Relaxed surfaces of Ta2WSb (P42/mmc)

Miller indices refer to the conventional cell with roughly a = 5.2 Å, c = 5.2 Å. A slab's termination, or an adsorbate's site, needn't be the most stable one. Unless it was free, the lattice is the bulk crystal's, which may come from another functional.

A (110) slab (6 Sb, 12 Ta and 6 W atoms), relaxed in r2SCAN+rVV10:
24
Lattice="5.183 0 0 0 7.3492 0 0 0 25.9239" pbc="T T F"
Sb 2.591 1.856 7.419
Ta 0 1.332 8.409
Ta 2.591 6.231 8.453
W 1.321 3.659 9.458
W 3.862 3.659 9.458
Ta 0 6.401 9.94
Ta 2.591 0.845 10.151
Sb 0 1.756 11.182
Sb 2.591 5.529 11.184
Ta 2.591 2.744 12.024
Ta 0 4.597 11.999
W 1.296 7.33 12.962
W 3.887 7.33 12.962
Ta 0 2.744 13.9
Ta 2.591 4.597 13.924
Sb 2.591 1.756 14.742
Sb 0 5.529 14.74
Ta 0 0.845 15.773
Ta 2.591 6.401 15.984
W 1.271 3.659 16.466
W 3.912 3.659 16.466
Ta 2.591 1.332 17.515
Ta 0 6.231 17.471
Sb 0 1.856 18.505

A (110) slab (6 Sb, 12 Ta and 6 W atoms), relaxed in r2SCAN+rVV10 with the first 8 atoms held:
24
Lattice="5.183 0 0 0 7.3492 0 0 0 25.0082" pbc="T T F"
Ta 2.591 2.753 11.125
Ta 0 4.596 11.125
W 1.296 0 12.046
W 3.887 0 12.046
Ta 0 2.753 12.968
Ta 2.591 4.596 12.968
Sb 2.591 1.837 13.884
Sb 0 5.512 13.884
Ta 0 1.325 7.559
Ta 2.591 6.025 7.559
W 1.296 3.675 8.596
W 3.887 3.675 8.596
Ta 2.591 0.906 9.032
Ta 0 6.443 9.032
Sb 0 1.772 10.28
Sb 2.591 5.577 10.28
Ta 0 0.86 14.844
Ta 2.591 6.489 14.844
W 1.296 3.675 15.608
W 3.887 3.675 15.608
Ta 2.591 1.148 16.636
Ta 0 6.201 16.636
Sb 0 1.884 17.574
Sb 2.591 5.465 17.574

A (100) slab (12 Sb, 24 Ta and 12 W atoms), relaxed in r2SCAN+rVV10 with the first 18 atoms held:
48
Lattice="7.3396 0 0 0.0194 7.3395 0 0 0 30.4901" pbc="T T F"
Ta 3.67 0 12.647
Ta 0.01 3.67 12.647
Ta 0.917 0.914 13.95
Sb 5.51 1.835 13.95
Ta 2.763 2.755 13.95
Ta 4.596 4.584 13.95
Sb 1.849 5.505 13.95
Ta 6.442 6.425 13.95
Ta 3.67 0 15.254
Ta 0.01 3.67 15.254
W 6.425 0.917 16.548
Sb 1.84 1.835 16.548
W 4.594 2.752 16.548
W 2.764 4.587 16.548
Sb 5.519 5.505 16.548
W 0.934 6.422 16.548
Ta 3.67 0 17.843
Ta 0.01 3.67 17.843
Ta 0.01 3.67 7.624
Sb 5.402 1.727 8.472
Sb 1.957 5.612 8.472
Ta 0.851 1.003 8.929
Ta 2.674 2.821 8.929
Ta 4.684 4.518 8.929
Ta 6.508 6.337 8.929
Ta 3.67 0 9.943
Ta 0.01 3.67 10.082
W 6.429 0.951 11.313
W 4.628 2.756 11.313
W 2.73 4.583 11.313
W 0.93 6.388 11.313
Sb 1.869 1.806 11.412
Sb 5.49 5.534 11.412
Sb 5.533 1.858 19.08
Sb 1.826 5.481 19.08
Ta 0.933 0.914 19.178
Ta 2.763 2.739 19.178
Ta 4.595 4.6 19.178
Ta 6.426 6.426 19.178
Ta 3.67 0 20.405
Ta 0.01 3.67 20.596
W 6.334 0.828 21.533
W 4.505 2.662 21.533
W 2.854 4.677 21.533
W 1.025 6.511 21.533
Sb 1.748 1.927 22.001
Sb 5.611 5.412 22.001
Ta 3.67 0 22.835

A (211) slab (10 Sb, 20 Ta and 10 W atoms), relaxed in r2SCAN+rVV10:
40
Lattice="7.3396 0 0 0.0194 8.993 0 0 0 24.4462" pbc="T T F"
Ta 4.366 4.972 7.682
W 6.531 0.701 7.792
Sb 1.981 1.553 7.824
Sb 1.686 5.994 7.832
Ta 6.992 3.768 7.907
Ta 4.041 8.427 7.896
Ta 6.246 6.68 8.546
W 4.769 2.195 8.63
W 2.812 3.743 9.614
Ta 0.879 8.21 9.552
Ta 0.061 2.274 10.042
Ta 3.637 6.743 10.002
Sb 5.541 4.495 10.207
Sb 5.523 8.96 10.235
Ta 2.739 0.721 10.599
W 0.966 5.24 10.602
Ta 4.59 2.237 11.663
W 6.451 6.749 11.657
Ta 0.053 0.734 12.237
Sb 1.849 2.991 12.223
Ta 3.646 5.248 12.21
Sb 1.859 7.488 12.223
Ta 6.449 3.745 12.783
W 4.607 8.226 12.789
W 2.733 0.743 13.844
Ta 0.96 5.261 13.848
Sb 5.497 1.487 14.239
Sb 5.535 6.016 14.212
Ta 3.637 3.708 14.405
Ta 0.081 8.232 14.444
W 0.887 2.239 14.832
Ta 2.839 6.765 14.894
W 6.269 3.787 15.816
Ta 4.812 8.295 15.9
Ta 4.047 2.214 16.539
Ta 7.017 6.548 16.55
Sb 1.718 4.429 16.622
Sb 2.032 8.981 16.615
W 4.508 5.281 16.654
Ta 6.672 1.011 16.764

A (210) slab (10 Sb, 20 Ta and 10 W atoms), relaxed in r2SCAN+rVV10 with the first 16 atoms held:
40
Lattice="5.183 0 0 0 11.6202 0 0 0 25.9449" pbc="T T F"
Sb 0 6.972 10.94
Ta 0 11.616 11.523
Ta 2.591 1.745 12.106
W 1.296 4.648 12.102
W 3.887 4.648 12.102
Ta 2.591 7.551 12.098
Sb 2.591 10.458 12.102
Ta 0 9.3 12.681
Sb 0 2.324 13.264
Ta 0 6.968 13.847
W 1.296 0 14.426
W 3.887 0 14.426
Ta 2.591 2.903 14.422
Sb 2.591 5.81 14.426
Ta 2.591 8.717 14.43
Ta 0 4.652 15.005
Sb 2.591 7.512 6.563
Ta 2.591 4.889 7.433
W 1.317 2.376 7.775
W 3.866 2.376 7.775
Ta 2.591 9.998 7.79
Ta 0 7.504 8.12
Sb 0 11.473 8.383
Ta 0 4.793 8.974
Ta 2.591 6.516 9.574
Ta 2.591 0.554 9.652
Sb 2.591 3.591 9.9
W 1.301 9.312 9.916
W 3.882 9.312 9.916
Ta 0 2.36 10.291
Sb 0 9.305 15.456
Ta 0 2.264 16.118
W 1.298 7.041 16.562
W 3.885 7.041 16.562
Ta 2.591 4.349 16.775
Sb 2.591 1.18 16.949
Ta 2.591 9.832 16.878
Ta 0 11.385 17.194
Sb 0 4.751 17.955
Ta 0 8.822 18.166

A (221) slab (24 Sb, 48 Ta and 24 W atoms), relaxed in r2SCAN+rVV10:
96
Lattice="11.5957 0 0 -4.6579 13.9409 0 0 0 25.296" pbc="T T F"
Sb 3.524 11.045 7.385
Sb 9.256 2.149 7.618
Ta 1.092 9.551 7.598
Sb 3.225 2.663 7.712
W -1.166 10.927 8.144
Sb 6.975 8.045 8.225
Ta 5.295 13.466 8.153
Ta -1.439 8.297 8.252
Ta 6.806 0.702 8.439
W 0.999 4.261 8.393
Ta 4.102 7.763 8.412
Ta 0.856 1.178 8.546
Sb -3.523 12.316 8.849
W 1.02 11.952 8.942
W 3.35 5.062 9.017
Sb -1.325 5.566 9.143
Ta 1.242 7.248 9.105
Ta 3.519 0.294 9.193
Ta 7.883 4 9.225
Ta 5.676 10.826 9.24
Ta 5.321 2.713 9.85
W 5.654 5.824 9.811
W 3.382 12.713 9.825
Ta -0.578 2.712 9.992
Ta -2.879 9.578 10.037
Ta 2.943 9.644 9.964
Sb 0.044 9.591 10.258
W 7.998 6.586 10.591
W 5.799 13.43 10.648
Ta 8.135 1.782 10.735
Ta 1.116 5.194 10.833
Ta 5.761 8.692 10.838
Ta -1.188 12.165 10.854
Sb 5.761 0.034 10.96
W 1.216 0.435 11.119
Sb 3.375 7.012 11.067
W -1.234 7.347 11.423
Ta 3.952 4.214 11.656
Ta 7.505 11.273 11.671
Ta 9.8 4.221 11.777
Ta 1.756 11.218 11.798
Sb 6.866 4.286 11.858
Sb 4.624 11.101 11.918
W 3.468 1.236 12.03
W 1.108 8.115 12.326
Ta 1.203 3.205 12.538
Sb 10.492 1.511 12.605
Ta 3.507 13.757 12.596
Sb 8.017 8.548 12.691
Ta -1.252 10.242 12.7
Ta 5.71 6.854 12.758
W 5.805 1.944 12.97
W 3.445 8.822 13.266
Sb 0.047 5.773 13.438
Sb -2.369 12.898 13.378
Ta 8.709 5.837 13.519
Ta 0.499 12.782 13.498
Ta 2.961 5.844 13.64
Ta 6.346 12.726 13.625
W 8.147 2.712 13.873
Sb 3.538 3.046 14.229
W 5.698 9.623 14.177
Sb 1.153 10.024 14.336
Ta 3.443 11.834 14.442
Ta 1.152 1.367 14.458
Ta 5.797 4.865 14.463
Ta -1.221 8.277 14.561
W 8.052 10.57 14.648
W -1.085 3.472 14.705
Sb 6.869 0.468 15.038
Ta 3.97 0.414 15.332
Ta 9.792 0.48 15.259
Ta 7.491 7.347 15.304
Ta 1.592 7.345 15.446
W 1.259 4.235 15.485
W -1.126 11.286 15.471
Ta -0.969 6.058 16.071
Ta 3.394 9.764 16.103
Ta -3.421 13.173 16.056
Ta 5.672 2.811 16.191
Sb 8.238 4.492 16.153
W 3.563 4.997 16.279
Sb 5.779 11.683 16.447
W 1.235 12.047 16.354
Ta 6.058 8.881 16.75
Ta 2.811 2.295 16.884
W 5.915 5.798 16.903
Ta 0.107 9.356 16.857
Ta 8.353 1.761 17.044
Sb -0.061 2.014 17.071
Ta -3.04 10.533 17.143
W 3.422 13.073 17.152
Sb 3.688 7.395 17.584
Ta 5.821 0.508 17.698
Sb -2.343 7.91 17.678
Sb -1.268 12.955 17.911
